Relaxed structures: Ba0.5Sr0.5ZrO3/SrZrO3 on SrZr0.25Sn0.75O3(001)

Each layer is strained to the substrate's lattice, and an alloy is one ordered cell. In a superlattice, the layers' middles were held while the interfaces relaxed.

Bulk SrZrO3, strained in its (001) plane, started from a⁻a⁻c⁺ tilts (SrZrO3), relaxed in r2SCAN:
{"group": "Pnma", "cell": {"a": 5.745, "b": 8.282, "c": 5.745}, "sites": [["O", "4c", 0.0171, 0.25, 0.07], ["O", "8d", 0.2081, 0.0371, 0.7081], ["Sr", "4c", 0.0296, 0.75, 0.4948], ["Zr", "4a", 0, 0, 0]]}

Bulk SrZrO3, strained in its (001) plane, started from a⁻a⁻c⁻ tilts (SrZrO3), relaxed in r2SCAN:
{"group": "C2/c", "cell": {"a": 10.117, "b": 5.745, "c": 5.745, "beta": 124.38}, "sites": [["O", "4e", 0, 0.2899, 0.25], ["O", "8f", 0.2328, 0.0553, 0.1775], ["Sr", "4e", 0, 0.2571, 0.75], ["Zr", "4d", 0.25, 0.25, 0.5]]}

A superlattice of the two layers (5 Ba, 72 O, 19 Sr and 24 Zr atoms), relaxed in r2SCAN:
120
Lattice="5.745 0 0 0 5.745 0 0 0.0029 50.2847" pbc="T T T"
Zr 5.733 0.018 0.006
Zr 2.904 2.907 0.008
O 4.046 1.175 0.104
O 4.63 4.007 0.256
O 0.121 0.051 2.134
O 2.675 2.881 2.131
Ba 2.873 5.74 2.119
Sr 0.037 2.835 2.176
O 4.585 1.718 4.197
O 4.054 4.551 4.194
O 1.699 1.162 4.303
Zr 2.855 2.867 4.252
O 1.118 3.996 4.33
Zr 0.005 5.738 4.252
O 5.713 0.027 6.376
Sr 5.719 2.849 6.382
O 2.919 2.873 6.375
Ba 2.876 5.733 6.373
Zr 0 0.001 8.498
O 4.043 1.172 8.498
O 1.132 1.742 8.498
Zr 2.873 2.874 8.498
O 4.613 4.005 8.498
O 1.702 4.576 8.498
O 0 0.001 10.622
Ba 2.873 0.001 10.622
Sr 0 2.874 10.622
O 2.873 2.874 10.622
Zr 0 0.002 12.747
O 1.702 1.172 12.747
O 4.613 1.742 12.747
Zr 2.873 2.874 12.747
O 1.132 4.006 12.747
O 4.043 4.576 12.747
O 0 0.002 14.871
Ba 2.872 0.002 14.871
Sr 0 2.874 14.871
O 2.872 2.874 14.871
Zr 0.004 0.005 16.997
O 4.051 1.185 17.034
O 1.126 1.746 16.974
Zr 2.865 2.881 16.998
O 4.603 4.014 17.006
O 1.706 4.585 16.971
Ba 2.871 0.02 19.141
Sr 0.038 2.919 19.088
O 2.753 2.89 19.123
O 0.062 5.678 19.123
O 4.637 1.767 21.056
Zr 5.737 0.015 21.252
Zr 2.89 2.88 21.252
O 1.148 4.024 21.344
O 4.005 4.616 21.252
O 1.716 1.162 21.403
Sr 2.918 0.041 23.341
O 5.497 0.037 23.336
O 3.139 2.777 23.336
Sr 5.715 2.882 23.302
O 1.132 1.735 25.213
O 1.735 4.594 25.175
Zr 2.855 2.843 25.423
Zr 0.025 5.722 25.423
O 4.584 4.027 25.621
O 4.035 1.149 25.67
O 0.371 0.075 27.498
Sr 5.726 2.703 27.478
O 2.513 2.97 27.499
Sr 2.896 5.574 27.491
O 4.06 1.179 29.275
O 4.566 4.05 29.278
Zr 2.881 2.872 29.576
Zr 5.742 5.742 29.576
O 1.194 1.677 29.864
O 1.685 4.55 29.874
Sr 2.843 0.169 31.645
O 3.272 2.773 31.648
Sr 0.033 3.041 31.641
O 5.348 5.648 31.647
O 1.196 1.68 33.414
O 1.677 4.553 33.414
Zr 0 0.003 33.721
Zr 2.873 2.875 33.721
O 4.068 1.198 34.029
O 4.549 4.071 34.029
O 0.402 0.101 35.792
Sr 5.715 2.705 35.792
O 2.471 2.974 35.792
Sr 2.902 5.578 35.792
O 4.068 1.198 37.555
O 4.549 4.071 37.555
Zr 0 0.003 37.862
Zr 2.873 2.875 37.862
O 1.196 1.68 38.17
O 1.677 4.553 38.17
Sr 2.843 0.173 39.933
O 3.274 2.777 39.933
Sr 0.03 3.046 39.933
O 5.343 5.649 39.933
O 1.197 1.682 41.693
O 1.677 4.554 41.7
Zr 0 0.006 42.002
Zr 2.874 2.877 42.002
O 4.068 1.199 42.307
O 4.55 4.073 42.312
O 0.395 0.114 44.073
Sr 5.717 2.71 44.077
O 2.478 2.966 44.072
Sr 2.904 5.583 44.08
O 4.561 4.067 45.85
O 4.061 1.193 45.874
Zr 2.867 2.882 46.142
Zr 0.012 5.747 46.142
O 1.704 4.583 46.41
O 1.183 1.701 46.454
Sr 2.867 0.173 48.212
O 3.219 2.833 48.218
O 5.405 5.636 48.22
Sr 0.018 3.027 48.26
O 1.191 1.706 50.127
O 1.707 4.584 50.055
